Relaxed structures: P63/mmc Ti3AlC2(0001) on I-43d Cu15Si4(110)

15 cells of Ti3AlC2(0001) on 2 of Cu15Si4(110), with [4-510] along [1-1-1]; the film is strained by +4.2% and +2.1% in the plane and −1.7% along its normal. The learned potential PET-MAD placed the film on the substrate, for up to three pairs of terminations. DFT then relaxed up to 6 Å on each side of the interface, with the rest of the substrate held and the rest of the film rigid, and the same atoms of each slab alone.

The interface (30 Al, 60 C, 120 Cu, 32 Si and 90 Ti atoms), relaxed in r2SCAN+rVV10:
332
Lattice="8.3064 0 0 2.7688 15.6628 0 0 0 44.8" pbc="T T F"
Cu 3.493 3.337 7.317
Cu 7.642 4.23 7.298
Cu 9.031 11.169 7.317
Cu 4.873 12.062 7.298
Cu 5.859 6.022 7.414
Cu 3.09 13.853 7.414
Si 5.233 1.701 7.48
Si 2.465 9.532 7.48
Cu 4.12 7.811 7.573
Cu 9.658 15.642 7.573
Cu 1.67 4.991 7.768
Cu 7.208 12.822 7.768
Si 1.158 2.661 7.984
Si 8.069 6.532 7.973
Si 6.696 10.492 7.984
Si 5.3 14.363 7.973
Cu 3.032 1.139 8.328
Cu 8.569 8.97 8.328
Si 3.819 5.537 8.504
Si 9.357 13.368 8.504
Cu 5.515 3.851 8.619
Cu 1.989 7.308 8.639
Cu 2.746 11.682 8.619
Cu 7.526 15.139 8.639
Cu 7.27 2.136 8.713
Cu 4.501 9.967 8.713
Cu 0.788 0.359 8.779
Cu 6.326 8.19 8.779
Cu 8.365 4.537 9.549
Cu 5.596 12.368 9.549
Cu 2.814 3.38 9.632
Cu 8.351 11.211 9.632
Cu 6.237 5.919 9.829
Cu 3.468 13.751 9.829
Cu 5.08 1.767 9.899
Cu 2.312 9.599 9.899
Cu 4.155 7.436 10.013
Cu 9.693 15.267 10.013
Cu 8.39 6.935 10.321
Cu 5.621 14.766 10.321
Cu 0.666 2.36 10.492
Cu 2.245 5.622 10.506
Cu 6.204 10.192 10.492
Cu 7.782 13.454 10.506
Si 6.64 3.558 10.829
Si 3.872 11.389 10.829
Cu 4.476 4.653 10.906
Cu 10.014 12.485 10.906
Cu 2.846 1.408 11.129
Cu 8.383 9.24 11.129
Si 0.73 0.012 11.348
Si 6.267 7.844 11.348
Si 2.106 7.818 11.417
Si 7.643 15.65 11.417
Cu 6.998 1.373 11.75
Cu 4.229 9.204 11.75
Cu 8.672 4.573 11.949
Cu 5.903 12.404 11.949
Si 2.524 3.59 12.017
Si 8.062 11.422 12.017
Cu 4.854 2.463 12.239
Cu 2.085 10.294 12.239
Cu 6.433 5.589 12.274
Cu 3.664 13.421 12.274
Cu 4.231 6.846 12.409
Cu 9.768 14.677 12.409
Cu 8.384 7.436 12.75
Cu 5.615 15.267 12.75
Cu 0.891 1.85 12.911
Cu 6.428 9.681 12.911
Cu 2.077 5.874 13.079
Cu 7.614 13.705 13.079
Cu 6.985 3.414 13.248
Cu 4.216 11.246 13.248
Cu 4.216 4.51 13.409
Cu 9.754 12.341 13.409
Cu 5.044 0.397 13.749
Cu 2.275 8.229 13.749
Cu 3.122 2.049 13.936
Cu 6.23 7.342 13.927
Cu 8.66 9.88 13.936
Cu 3.461 15.173 13.927
Si 8.062 5.527 14.175
Si 5.293 13.359 14.175
Cu 1.447 3.823 14.277
Cu 6.985 11.654 14.277
Cu 7.275 1.186 14.434
Cu 4.506 9.018 14.434
Si 5.314 2.612 14.827
Si 3.904 6.51 14.757
Si 9.393 14.309 14.768
Si 2.551 10.46 14.874
Cu 5.921 5.073 15.03
Cu 3.178 12.944 15.076
Cu 8.37 7.792 15.194
Cu 5.587 15.517 15.248
Si 1.171 1.647 15.352
Si 6.736 9.502 15.383
Cu 1.698 5.993 15.459
Cu 7.215 13.754 15.533
Cu 4.913 11.213 15.579
Cu 7.696 3.452 15.7
Cu 3.715 4.139 15.835
Cu 9.31 12.118 15.88
Cu 5.443 0.453 16.12
Cu 5.462 7.381 16.248
Cu 10.703 15.502 16.208
Cu 3.143 8.624 16.468
Cu 3.298 1.792 16.622
Cu 7.824 5.856 16.67
Cu 9.167 9.804 16.653
Cu 7.084 11.58 16.833
Cu 5.15 13.289 16.877
Cu 1.561 4.013 17.006
Cu 5.771 2.714 17.206
Cu 3.276 6.197 17.192
Si 9.558 7.512 17.317
Cu 3.097 11.035 17.259
Cu 5.491 5.202 17.426
Cu 7.368 8.239 17.435
Cu 5.372 9.605 17.361
Cu 2.808 13.539 17.44
Cu 8.627 13.926 17.425
Cu 8.506 1.954 17.503
Cu 4.348 15.618 17.451
Si 6.592 15.19 17.581
Cu 6.707 0.409 18.235
Si 3.525 3.33 18.341
Si 7.63 4.144 18.258
Si 9.472 11.963 18.454
Si 4.885 7.319 18.587
Si 5.488 11.513 18.747
Cu 7.723 10.378 18.841
Cu 9.251 5.791 18.963
Cu 2.739 7.625 19.223
Cu 2.613 1.206 19.314
Cu 6.811 6.159 19.335
Cu 7.365 12.71 19.328
Cu 4.946 1.682 19.359
Cu 1.347 3.392 19.436
Cu 4.073 9.739 19.378
Cu 10.07 9.982 19.398
Cu 3.461 12.326 19.444
Cu 5.162 14.181 19.354
Si 0.382 0.367 19.514
Cu 5.505 4.026 19.499
Cu 3.338 5.265 19.488
Cu 8.667 8.082 19.513
Cu 7.328 2.332 19.619
Cu 6.368 8.636 19.638
Cu 10.003 14.032 19.555
Cu 7.707 15.006 19.601
Ti 6.42 0.816 21.526
Ti 3.965 3.008 21.49
Ti 4.625 6.135 21.528
Ti 8.068 10.263 21.539
Ti 5.644 12.433 21.517
Ti 1.048 1.909 21.599
Ti 7.026 4.072 21.565
Ti 1.644 5.105 21.569
Ti 7.528 7.194 21.637
Ti 2.161 8.261 21.611
Ti 2.697 11.307 21.608
Ti 8.601 13.438 21.617
Ti 3.307 14.443 21.594
Ti 6.215 15.52 21.578
Ti 5.107 9.259 21.66
C 1.677 0.202 22.647
C 4.628 1.269 22.575
C 7.569 2.288 22.594
C 2.23 3.358 22.593
C 5.194 4.391 22.565
C 8.171 5.448 22.613
C 2.809 6.494 22.593
C 5.736 7.526 22.638
C 8.686 8.581 22.645
C 6.284 10.675 22.574
C 9.223 11.69 22.589
C 3.886 12.711 22.624
C 6.823 13.785 22.629
C 9.807 14.802 22.633
C 3.329 9.614 22.658
Ti 8.191 0.551 23.897
Ti 2.856 1.61 23.881
Ti 5.795 2.645 23.851
Ti 8.763 3.688 23.891
Ti 3.419 4.736 23.875
Ti 6.354 5.774 23.896
Ti 9.322 6.825 23.907
Ti 3.95 7.852 23.906
Ti 6.912 8.922 23.916
Ti 9.844 9.961 23.907
Ti 4.508 11.013 23.903
Ti 7.444 12.039 23.884
Ti 10.412 13.082 23.903
Ti 5.063 14.129 23.898
Ti 8.01 15.184 23.896
C 6.415 0.905 25.166
C 1.064 1.95 25.169
C 4.02 2.995 25.162
C 6.973 4.035 25.164
C 1.624 5.079 25.166
C 4.573 6.12 25.167
C 7.526 7.167 25.173
C 2.173 8.214 25.18
C 5.125 9.259 25.177
C 8.073 10.308 25.172
C 2.722 11.347 25.177
C 5.678 12.39 25.172
C 8.629 13.434 25.171
C 3.277 14.477 25.174
C 6.234 15.525 25.171
Ti 1.677 0.212 26.213
Ti 4.63 1.256 26.213
Ti 7.584 2.3 26.213
Ti 2.231 3.344 26.213
Ti 5.184 4.388 26.213
Ti 8.138 5.432 26.213
Ti 2.785 6.477 26.213
Ti 5.738 7.521 26.213
Ti 8.691 8.565 26.213
Ti 3.338 9.609 26.213
Ti 6.292 10.653 26.213
Ti 9.245 11.698 26.213
Ti 3.892 12.742 26.213
Ti 6.846 13.786 26.213
Ti 9.799 14.83 26.213
Al 8.2 0.564 28.471
Al 2.847 1.608 28.471
Al 5.801 2.652 28.471
Al 8.754 3.697 28.471
Al 3.401 4.741 28.471
Al 6.354 5.785 28.471
Al 9.308 6.829 28.471
Al 3.955 7.873 28.471
Al 6.908 8.918 28.471
Al 9.861 9.962 28.471
Al 4.508 11.006 28.471
Al 7.462 12.05 28.471
Al 10.415 13.094 28.471
Al 5.062 14.139 28.471
Al 8.016 15.183 28.471
Ti 1.677 0.211 30.732
Ti 4.631 1.256 30.732
Ti 7.584 2.3 30.732
Ti 2.231 3.344 30.732
Ti 5.185 4.388 30.732
Ti 8.138 5.432 30.732
Ti 2.785 6.477 30.732
Ti 5.738 7.521 30.732
Ti 8.692 8.565 30.732
Ti 3.339 9.609 30.732
Ti 6.292 10.653 30.732
Ti 9.245 11.697 30.732
Ti 3.892 12.742 30.732
Ti 6.846 13.786 30.732
Ti 9.799 14.83 30.732
C 6.416 0.906 31.772
C 1.063 1.95 31.772
C 4.016 2.994 31.772
C 6.97 4.038 31.772
C 1.616 5.082 31.772
C 4.57 6.127 31.772
C 7.523 7.171 31.772
C 2.17 8.215 31.772
C 5.124 9.259 31.772
C 8.077 10.303 31.772
C 2.724 11.348 31.772
C 5.677 12.392 31.772
C 8.631 13.436 31.772
C 3.278 14.48 31.772
C 6.231 15.524 31.772
Ti 8.197 0.559 33.04
Ti 2.844 1.603 33.04
Ti 5.798 2.648 33.04
Ti 8.751 3.692 33.04
Ti 3.398 4.736 33.04
Ti 6.351 5.78 33.04
Ti 9.305 6.824 33.04
Ti 3.952 7.869 33.04
Ti 6.905 8.913 33.04
Ti 9.859 9.957 33.04
Ti 4.505 11.001 33.04
Ti 7.459 12.045 33.04
Ti 10.412 13.089 33.04
Ti 5.059 14.134 33.04
Ti 8.013 15.178 33.04
C 1.676 0.214 34.309
C 4.629 1.258 34.309
C 7.583 2.302 34.309
C 2.23 3.346 34.309
C 5.183 4.391 34.309
C 8.136 5.435 34.309
C 2.784 6.479 34.309
C 5.737 7.523 34.309
C 8.69 8.567 34.309
C 3.337 9.611 34.309
C 6.291 10.656 34.309
C 9.244 11.7 34.309
C 3.891 12.744 34.309
C 6.844 13.788 34.309
C 9.798 14.832 34.309
Ti 6.414 0.909 35.357
Ti 1.061 1.953 35.357
Ti 4.014 2.997 35.357
Ti 6.968 4.042 35.357
Ti 1.615 5.086 35.357
Ti 4.568 6.13 35.357
Ti 7.521 7.174 35.357
Ti 2.168 8.218 35.357
Ti 5.122 9.263 35.357
Ti 8.075 10.307 35.357
Ti 2.722 11.351 35.357
Ti 5.676 12.395 35.357
Ti 8.629 13.439 35.357
Ti 3.276 14.484 35.357
Ti 6.229 15.528 35.357
Al 8.212 0.553 37.567
Al 2.859 1.597 37.567
Al 5.812 2.642 37.567
Al 8.765 3.686 37.567
Al 3.412 4.73 37.567
Al 6.366 5.774 37.567
Al 9.319 6.818 37.567
Al 3.966 7.863 37.567
Al 6.92 8.907 37.567
Al 9.873 9.951 37.567
Al 4.52 10.995 37.567
Al 7.473 12.039 37.567
Al 10.427 13.083 37.567
Al 5.074 14.128 37.567
Al 8.027 15.172 37.567

The strained slab of P63/mmc Ti3AlC2(0001) alone (30 Al, 60 C and 90 Ti atoms), relaxed in r2SCAN+rVV10:
180
Lattice="8.3064 0 0 2.7688 15.6628 0 0 0 30.24" pbc="T T F"
Ti 6.417 0.915 7.123
Ti 1.064 1.959 7.123
Ti 4.018 3.003 7.123
Ti 6.971 4.048 7.123
Ti 1.618 5.092 7.123
Ti 4.572 6.136 7.123
Ti 7.525 7.18 7.123
Ti 2.172 8.224 7.123
Ti 5.125 9.269 7.123
Ti 8.079 10.313 7.123
Ti 2.726 11.357 7.123
Ti 5.679 12.401 7.123
Ti 8.633 13.445 7.123
Ti 3.279 14.49 7.123
Ti 6.233 15.534 7.123
C 1.677 0.226 8.077
C 4.63 1.271 8.077
C 7.583 2.315 8.077
C 2.231 3.359 8.077
C 5.184 4.403 8.077
C 8.137 5.447 8.077
C 2.784 6.491 8.077
C 5.738 7.536 8.077
C 8.691 8.58 8.077
C 3.338 9.624 8.077
C 6.291 10.668 8.077
C 9.245 11.712 8.077
C 3.892 12.757 8.077
C 6.845 13.801 8.077
C 9.799 14.845 8.077
Ti 8.2 0.572 9.409
Ti 2.847 1.616 9.409
Ti 5.8 2.66 9.409
Ti 8.754 3.704 9.409
Ti 3.4 4.749 9.409
Ti 6.354 5.793 9.409
Ti 9.307 6.837 9.409
Ti 3.954 7.881 9.409
Ti 6.908 8.925 9.409
Ti 9.861 9.97 9.409
Ti 4.508 11.014 9.409
Ti 7.461 12.058 9.409
Ti 10.415 13.102 9.409
Ti 5.062 14.146 9.409
Ti 8.015 15.191 9.409
C 6.417 0.918 10.67
C 1.064 1.963 10.67
C 4.017 3.007 10.67
C 6.971 4.051 10.67
C 1.618 5.095 10.67
C 4.571 6.139 10.67
C 7.524 7.184 10.67
C 2.171 8.228 10.67
C 5.125 9.272 10.67
C 8.078 10.316 10.67
C 2.725 11.36 10.67
C 5.679 12.405 10.67
C 8.632 13.449 10.67
C 3.279 14.493 10.67
C 6.232 15.537 10.67
Ti 1.678 0.225 11.71
Ti 4.631 1.269 11.71
Ti 7.584 2.313 11.71
Ti 2.231 3.358 11.71
Ti 5.185 4.402 11.71
Ti 8.138 5.446 11.71
Ti 2.785 6.49 11.71
Ti 5.739 7.534 11.71
Ti 8.692 8.579 11.71
Ti 3.339 9.623 11.71
Ti 6.292 10.667 11.71
Ti 9.246 11.711 11.71
Ti 3.893 12.755 11.71
Ti 6.846 13.799 11.71
Ti 9.799 14.844 11.71
Al 8.201 0.578 13.969
Al 2.848 1.622 13.969
Al 5.801 2.666 13.969
Al 8.755 3.71 13.969
Al 3.401 4.754 13.969
Al 6.355 5.799 13.969
Al 9.308 6.843 13.969
Al 3.955 7.887 13.969
Al 6.909 8.931 13.969
Al 9.862 9.975 13.969
Al 4.509 11.02 13.969
Al 7.462 12.064 13.969
Al 10.416 13.108 13.969
Al 5.063 14.152 13.969
Al 8.016 15.196 13.969
Ti 1.678 0.225 16.229
Ti 4.631 1.269 16.229
Ti 7.585 2.313 16.229
Ti 2.232 3.358 16.229
Ti 5.185 4.402 16.229
Ti 8.138 5.446 16.229
Ti 2.785 6.49 16.229
Ti 5.739 7.534 16.229
Ti 8.692 8.578 16.229
Ti 3.339 9.623 16.229
Ti 6.293 10.667 16.229
Ti 9.246 11.711 16.229
Ti 3.893 12.755 16.229
Ti 6.846 13.799 16.229
Ti 9.8 14.844 16.229
C 6.416 0.919 17.269
C 1.063 1.964 17.269
C 4.017 3.008 17.269
C 6.97 4.052 17.269
C 1.617 5.096 17.269
C 4.57 6.14 17.269
C 7.524 7.184 17.269
C 2.171 8.229 17.269
C 5.124 9.273 17.269
C 8.078 10.317 17.269
C 2.724 11.361 17.269
C 5.678 12.405 17.269
C 8.631 13.45 17.269
C 3.278 14.494 17.269
C 6.232 15.538 17.269
Ti 8.198 0.573 18.537
Ti 2.845 1.617 18.537
Ti 5.798 2.661 18.537
Ti 8.751 3.705 18.537
Ti 3.399 4.75 18.537
Ti 6.352 5.794 18.537
Ti 9.305 6.838 18.537
Ti 3.952 7.882 18.537
Ti 6.906 8.926 18.537
Ti 9.859 9.97 18.537
Ti 4.506 11.015 18.537
Ti 7.459 12.059 18.537
Ti 10.413 13.103 18.537
Ti 5.06 14.147 18.537
Ti 8.013 15.191 18.537
C 1.676 0.227 19.807
C 4.63 1.271 19.807
C 7.583 2.316 19.807
C 2.23 3.36 19.807
C 5.184 4.404 19.807
C 8.137 5.448 19.807
C 2.784 6.492 19.807
C 5.737 7.537 19.807
C 8.691 8.581 19.807
C 3.338 9.625 19.807
C 6.291 10.669 19.807
C 9.245 11.713 19.807
C 3.891 12.758 19.807
C 6.845 13.802 19.807
C 9.798 14.846 19.807
Ti 6.414 0.923 20.854
Ti 1.061 1.967 20.854
Ti 4.015 3.011 20.854
Ti 6.968 4.055 20.854
Ti 1.615 5.099 20.854
Ti 4.569 6.144 20.854
Ti 7.522 7.188 20.854
Ti 2.169 8.232 20.854
Ti 5.122 9.276 20.854
Ti 8.076 10.32 20.854
Ti 2.723 11.364 20.854
Ti 5.676 12.409 20.854
Ti 8.63 13.453 20.854
Ti 3.276 14.497 20.854
Ti 6.23 15.541 20.854
Al 8.212 0.567 23.064
Al 2.859 1.611 23.064
Al 5.812 2.655 23.064
Al 8.766 3.699 23.064
Al 3.413 4.743 23.064
Al 6.366 5.788 23.064
Al 9.32 6.832 23.064
Al 3.967 7.876 23.064
Al 6.92 8.92 23.064
Al 9.873 9.964 23.064
Al 4.52 11.009 23.064
Al 7.474 12.053 23.064
Al 10.427 13.097 23.064
Al 5.074 14.141 23.064
Al 8.027 15.185 23.064

The interface (30 Al, 60 C, 120 Cu, 32 Si and 90 Ti atoms), relaxed in r2SCAN+rVV10:
332
Lattice="8.3064 0 0 2.7688 15.6628 0 0 0 44.8" pbc="T T F"
Cu 5.625 3.767 7.179
Cu 2.856 11.598 7.179
Cu 3.736 5.612 7.33
Cu 9.274 13.444 7.33
Cu 7.495 2.085 7.504
Cu 4.726 9.917 7.504
Cu 1.815 7.349 7.627
Cu 7.353 15.18 7.627
Cu 1.084 0.496 7.77
Cu 6.622 8.327 7.77
Cu 7.832 4.416 7.987
Cu 5.063 12.248 7.987
Cu 3.458 3.32 8.17
Cu 8.996 11.151 8.17
Cu 5.95 6.002 8.257
Cu 3.181 13.833 8.257
Si 5.299 1.698 8.364
Si 2.531 9.529 8.364
Cu 4.199 7.748 8.497
Cu 9.737 15.579 8.497
Cu 1.772 5.087 8.734
Cu 7.309 12.918 8.734
Si 1.13 2.696 8.812
Si 6.667 10.528 8.812
Si 8.133 6.614 8.878
Si 5.364 14.446 8.878
Cu 3.103 1.137 9.19
Cu 8.64 8.968 9.19
Cu 5.617 3.855 9.625
Cu 2.849 11.686 9.625
Si 3.919 5.54 9.684
Si 9.456 13.372 9.684
Cu 7.265 2.027 9.965
Cu 2.078 7.365 9.966
Cu 4.496 9.859 9.965
Cu 7.616 15.196 9.966
Cu 0.928 0.45 10.123
Cu 6.465 8.281 10.123
Cu 8.336 4.519 10.379
Cu 5.567 12.35 10.379
Cu 2.798 3.382 10.512
Cu 8.335 11.213 10.512
Cu 4.987 1.856 10.848
Cu 6.217 5.903 10.764
Cu 2.218 9.688 10.848
Cu 3.448 13.735 10.764
Cu 4.245 7.452 11.044
Cu 9.783 15.284 11.044
Cu 8.373 6.873 11.31
Cu 5.604 14.704 11.31
Cu 0.705 2.487 11.561
Cu 2.251 5.554 11.564
Cu 6.242 10.319 11.561
Cu 7.789 13.385 11.564
Si 6.679 3.577 11.839
Si 3.911 11.408 11.839
Cu 4.489 4.579 11.914
Cu 10.027 12.411 11.914
Cu 2.837 1.383 12.061
Cu 8.374 9.214 12.061
Si 0.735 0 12.398
Si 4.888 0 12.398
Si 2.119 7.831 12.398
Si 6.272 7.831 12.398
Cu 7 1.381 12.738
Cu 4.231 9.212 12.738
Cu 8.66 4.597 12.896
Cu 5.891 12.428 12.896
Si 2.524 3.569 12.998
Si 8.062 11.401 12.998
Cu 4.845 2.447 13.246
Cu 6.428 5.584 13.236
Cu 2.077 10.279 13.246
Cu 3.66 13.416 13.236
Cu 4.231 6.846 13.424
Cu 9.768 14.677 13.424
Cu 8.384 7.436 13.764
Cu 5.615 15.267 13.764
Cu 0.891 1.85 13.925
Cu 6.428 9.681 13.925
Cu 2.077 5.874 14.093
Cu 7.614 13.705 14.093
Cu 6.985 3.414 14.262
Cu 4.216 11.246 14.262
Cu 4.216 4.51 14.423
Cu 9.754 12.341 14.423
Cu 2.259 8.208 14.715
Cu 5.071 0.357 14.87
Cu 3.177 2.05 14.938
Cu 6.242 7.338 14.931
Cu 8.647 9.856 14.866
Cu 3.472 15.137 14.966
Si 5.311 13.339 15.132
Cu 1.508 3.849 15.206
Si 8.102 5.512 15.153
Cu 4.48 9.003 15.369
Cu 7.038 11.687 15.37
Cu 7.295 1.12 15.544
Si 5.325 2.595 15.809
Si 4.034 6.577 15.785
Si 2.488 10.492 15.779
Si 9.519 14.378 15.835
Cu 5.939 5.033 16.064
Cu 3.13 12.894 16.15
Si 1.266 1.627 16.266
Cu 8.364 7.666 16.296
Si 6.68 9.412 16.331
Cu 5.64 15.528 16.276
Cu 7.645 3.333 16.528
Cu 1.887 6.038 16.628
Cu 4.793 11.169 16.653
Cu 7.454 13.904 16.773
Cu 3.73 4.337 16.919
Cu 2.718 8.41 17.039
Cu 9.215 12.213 17.01
Cu 6.022 7.124 17.344
Cu 8.893 9.795 17.303
Cu 3.033 15.093 17.387
Cu 5.733 0.592 17.5
Cu 3.391 1.973 17.459
Cu 7.938 5.532 17.541
Cu 5.174 13.434 17.473
Cu 1.459 3.764 17.597
Cu 6.956 11.274 17.841
Cu 4.859 9.165 17.918
Cu 5.691 3.213 18.055
Cu 8.325 1.769 18.179
Cu 3.86 6.437 18.243
Cu 2.672 10.714 18.188
Si 9.5 7.524 18.514
Si 6.474 15.174 18.599
Cu 7.319 8.552 18.887
Si 4.378 11.875 19.105
Cu 10.557 13.026 19.196
Cu 1.921 0.772 19.334
Cu 5.897 5.344 19.332
Si 7.887 3.885 19.387
Cu 2.02 5.488 19.414
Si 3.952 4.02 19.475
Si 8.622 11.751 19.475
Cu 8.567 14.521 19.464
Cu 3.133 8.455 19.565
Cu 6.541 12.973 19.568
Si 10.711 15.57 19.606
Cu 4.276 1.524 19.657
Si 5.345 7.613 19.708
Cu 9.328 9.565 19.711
Cu 4.339 14.129 19.656
Cu 6.62 1.847 19.76
Cu 1.8 3.055 19.786
Cu 8.069 6.288 19.785
Cu 5.781 10.24 19.807
Ti 6.282 3.701 21.646
Ti 3.93 5.826 21.613
Ti 2.07 11.043 21.638
Ti 5.799 0.572 21.744
Ti 0.39 1.649 21.655
Ti 0.943 4.737 21.726
Ti 1.518 7.841 21.658
Ti 4.5 8.968 21.746
Ti 7.457 10.023 21.691
Ti 5.06 12.086 21.709
Ti 8.023 13.121 21.732
Ti 5.656 15.218 21.663
Ti 3.364 2.671 21.76
Ti 6.807 6.885 21.787
Ti 2.616 14.177 21.755
C 2.192 1.263 22.729
C 8.08 3.369 22.748
C 2.752 4.425 22.748
C 5.676 5.45 22.725
C 8.644 6.491 22.747
C 3.3 7.54 22.721
C 9.238 9.629 22.709
C 3.86 10.709 22.716
C 9.79 12.747 22.75
C 4.441 13.836 22.718
C 7.572 0.241 22.788
C 5.157 2.318 22.774
C 6.273 8.624 22.785
C 6.846 11.729 22.751
C 7.389 14.851 22.754
Ti 3.99 0.933 24.03
Ti 6.942 1.99 24.016
Ti 1.574 3.022 24.025
Ti 4.532 4.08 24.013
Ti 7.478 5.105 24.02
Ti 2.143 6.153 24.001
Ti 5.071 7.203 24.035
Ti 8.059 8.255 24.018
Ti 2.685 9.289 24.001
Ti 5.66 10.344 24.026
Ti 8.619 11.374 24.024
Ti 3.254 12.422 24.012
Ti 6.209 13.471 24.021
Ti 9.162 14.51 24.046
Ti 3.82 15.559 24.012
C 5.77 0.591 25.308
C 0.419 1.639 25.302
C 3.365 2.68 25.301
C 6.319 3.727 25.304
C 0.967 4.768 25.299
C 3.922 5.812 25.294
C 6.873 6.858 25.301
C 1.525 7.901 25.296
C 4.476 8.947 25.297
C 7.436 9.991 25.301
C 2.082 11.032 25.293
C 5.034 12.08 25.298
C 7.992 13.12 25.301
C 2.638 14.165 25.304
C 5.588 15.211 25.302
Ti 7.557 0.241 26.34
Ti 2.204 1.285 26.34
Ti 5.158 2.329 26.34
Ti 8.111 3.374 26.34
Ti 2.758 4.418 26.34
Ti 5.712 5.462 26.34
Ti 8.665 6.506 26.34
Ti 3.312 7.55 26.34
Ti 6.265 8.595 26.34
Ti 9.219 9.639 26.34
Ti 3.866 10.683 26.34
Ti 6.819 11.727 26.34
Ti 9.772 12.771 26.34
Ti 4.419 13.816 26.34
Ti 7.373 14.86 26.34
Al 3.988 0.933 28.599
Al 6.941 1.977 28.599
Al 1.588 3.021 28.599
Al 4.541 4.065 28.599
Al 7.495 5.109 28.599
Al 2.142 6.154 28.599
Al 5.095 7.198 28.599
Al 8.049 8.242 28.599
Al 2.695 9.286 28.599
Al 5.649 10.33 28.599
Al 8.602 11.375 28.599
Al 3.249 12.419 28.599
Al 6.203 13.463 28.599
Al 9.156 14.507 28.599
Al 3.803 15.551 28.599
Ti 7.557 0.241 30.859
Ti 2.204 1.285 30.859
Ti 5.157 2.33 30.859
Ti 8.111 3.374 30.859
Ti 2.758 4.418 30.859
Ti 5.711 5.462 30.859
Ti 8.665 6.506 30.859
Ti 3.312 7.551 30.859
Ti 6.265 8.595 30.859
Ti 9.218 9.639 30.859
Ti 3.865 10.683 30.859
Ti 6.819 11.727 30.859
Ti 9.772 12.771 30.859
Ti 4.419 13.816 30.859
Ti 7.373 14.86 30.859
C 5.772 0.591 31.899
C 0.419 1.635 31.899
C 3.373 2.679 31.899
C 6.326 3.724 31.899
C 0.973 4.768 31.899
C 3.926 5.812 31.899
C 6.88 6.856 31.899
C 1.527 7.9 31.899
C 4.48 8.944 31.899
C 7.433 9.989 31.899
C 2.08 11.033 31.899
C 5.034 12.077 31.899
C 7.987 13.121 31.899
C 2.634 14.166 31.899
C 5.587 15.21 31.899
Ti 3.991 0.938 33.167
Ti 6.944 1.982 33.167
Ti 1.591 3.026 33.167
Ti 4.544 4.07 33.167
Ti 7.498 5.114 33.167
Ti 2.145 6.159 33.167
Ti 5.098 7.203 33.167
Ti 8.052 8.247 33.167
Ti 2.699 9.291 33.167
Ti 5.652 10.335 33.167
Ti 8.605 11.38 33.167
Ti 3.252 12.424 33.167
Ti 6.206 13.468 33.167
Ti 9.159 14.512 33.167
Ti 3.806 15.556 33.167
C 7.559 0.239 34.437
C 2.205 1.283 34.437
C 5.159 2.327 34.437
C 8.112 3.372 34.437
C 2.759 4.416 34.437
C 5.713 5.46 34.437
C 8.666 6.504 34.437
C 3.313 7.548 34.437
C 6.266 8.592 34.437
C 9.22 9.637 34.437
C 3.867 10.681 34.437
C 6.82 11.725 34.437
C 9.774 12.769 34.437
C 4.42 13.813 34.437
C 7.374 14.858 34.437
Ti 5.774 0.588 35.484
Ti 0.421 1.632 35.484
Ti 3.374 2.676 35.484
Ti 6.328 3.72 35.484
Ti 0.975 4.764 35.484
Ti 3.928 5.809 35.484
Ti 6.881 6.853 35.484
Ti 1.528 7.897 35.484
Ti 4.482 8.941 35.484
Ti 7.435 9.985 35.484
Ti 2.082 11.03 35.484
Ti 5.036 12.074 35.484
Ti 7.989 13.118 35.484
Ti 2.636 14.162 35.484
Ti 5.589 15.206 35.484
Al 3.976 0.944 37.694
Al 6.93 1.988 37.694
Al 1.577 3.032 37.694
Al 4.53 4.076 37.694
Al 7.483 5.12 37.694
Al 2.13 6.165 37.694
Al 5.084 7.209 37.694
Al 8.037 8.253 37.694
Al 2.684 9.297 37.694
Al 5.638 10.341 37.694
Al 8.591 11.386 37.694
Al 3.238 12.43 37.694
Al 6.191 13.474 37.694
Al 9.145 14.518 37.694
Al 3.792 15.562 37.694
